Relaxed structures: F-43m TiPtGe(110) on F-43m BN(110)

3 cells of TiPtGe(110) on 8 of BN(110), with [1-1-2] along [001]; the film is strained by −0.7% and −0.7% in the plane and +0.7% along its normal. The learned potential PET-MAD placed the film on the substrate, for up to three pairs of terminations. DFT then relaxed up to 6 Å on each side of the interface, with the rest of the substrate held and the rest of the film rigid, and the same atoms of each slab alone.

The strained slab of F-43m TiPtGe(110) alone (33 Ge, 33 Pt and 33 Ti atoms), relaxed in r2SCAN+rVV10:
99
Lattice="0 7.2211 0 -10.2122 0 0 0 0 34.56" pbc="T T F"
Ge -7.662 0.952 6.673
Ge -0.854 3.359 6.673
Ge -4.258 5.766 6.674
Ti -2.504 1.017 6.767
Ti -5.908 3.424 6.767
Ti -9.312 5.831 6.767
Pt -5.074 0.997 6.855
Pt -8.479 3.404 6.855
Pt -1.67 5.811 6.855
Ti -9.35 2.166 8.811
Ti -2.542 4.573 8.811
Ti -5.946 6.98 8.811
Pt -1.708 2.144 8.858
Ge -4.235 2.179 8.861
Ge -7.639 4.586 8.861
Pt -5.112 4.551 8.858
Pt -8.517 6.958 8.858
Ge -0.831 6.993 8.861
Ge -7.653 0.957 10.948
Pt -5.093 0.965 10.948
Pt -8.497 3.373 10.948
Ge -0.844 3.364 10.948
Ge -4.248 5.771 10.948
Pt -1.689 5.779 10.948
Ti -2.541 0.962 10.957
Ti -5.945 3.369 10.957
Ti -9.349 5.776 10.957
Ti -9.346 2.173 13.056
Ge -4.247 2.158 13.056
Pt -1.689 2.168 13.056
Ge -7.651 4.565 13.056
Pt -5.093 4.575 13.056
Ti -2.538 4.58 13.056
Pt -8.497 6.982 13.056
Ti -5.942 6.987 13.056
Ge -0.843 6.972 13.056
Ge -7.651 0.955 15.17
Pt -5.093 0.965 15.169
Ti -2.538 0.969 15.169
Pt -8.497 3.372 15.169
Ti -5.942 3.377 15.169
Ge -0.843 3.362 15.17
Ti -9.346 5.784 15.169
Ge -4.247 5.769 15.17
Pt -1.689 5.779 15.169
Ti -9.346 2.173 17.283
Ge -4.247 2.158 17.283
Pt -1.689 2.168 17.282
Ge -7.651 4.565 17.283
Pt -5.093 4.575 17.282
Ti -2.538 4.58 17.283
Pt -8.497 6.982 17.282
Ti -5.942 6.987 17.283
Ge -0.843 6.972 17.283
Ge -7.651 0.955 19.397
Pt -5.093 0.965 19.396
Ti -2.538 0.969 19.396
Pt -8.497 3.372 19.396
Ti -5.942 3.377 19.396
Ge -0.843 3.362 19.397
Ti -9.346 5.784 19.396
Ge -4.247 5.769 19.397
Pt -1.689 5.779 19.396
Ti -9.346 2.173 21.51
Ge -4.247 2.158 21.51
Pt -1.689 2.168 21.509
Ge -7.651 4.565 21.51
Pt -5.093 4.575 21.509
Ti -2.538 4.58 21.51
Pt -8.497 6.982 21.509
Ti -5.942 6.987 21.51
Ge -0.843 6.972 21.51
Ge -7.65 0.96 23.607
Pt -5.093 0.971 23.623
Ti -2.537 0.973 23.605
Pt -8.497 3.378 23.623
Ti -5.941 3.38 23.605
Ge -0.842 3.367 23.607
Ti -9.345 5.787 23.605
Ge -4.246 5.774 23.607
Pt -1.688 5.785 23.623
Ti -9.356 2.169 25.744
Ge -4.238 2.181 25.702
Pt -1.703 2.16 25.699
Ge -7.642 4.588 25.702
Pt -5.107 4.567 25.699
Ti -2.547 4.576 25.744
Pt -8.511 6.974 25.699
Ti -5.952 6.983 25.744
Ge -0.834 6.995 25.702
Pt -5.11 0.955 27.711
Pt -8.514 3.362 27.711
Pt -1.706 5.769 27.711
Ti -2.55 0.967 27.789
Ti -5.954 3.374 27.789
Ti -9.358 5.782 27.789
Ge -7.663 0.953 27.89
Ge -0.855 3.36 27.89
Ge -4.259 5.767 27.89
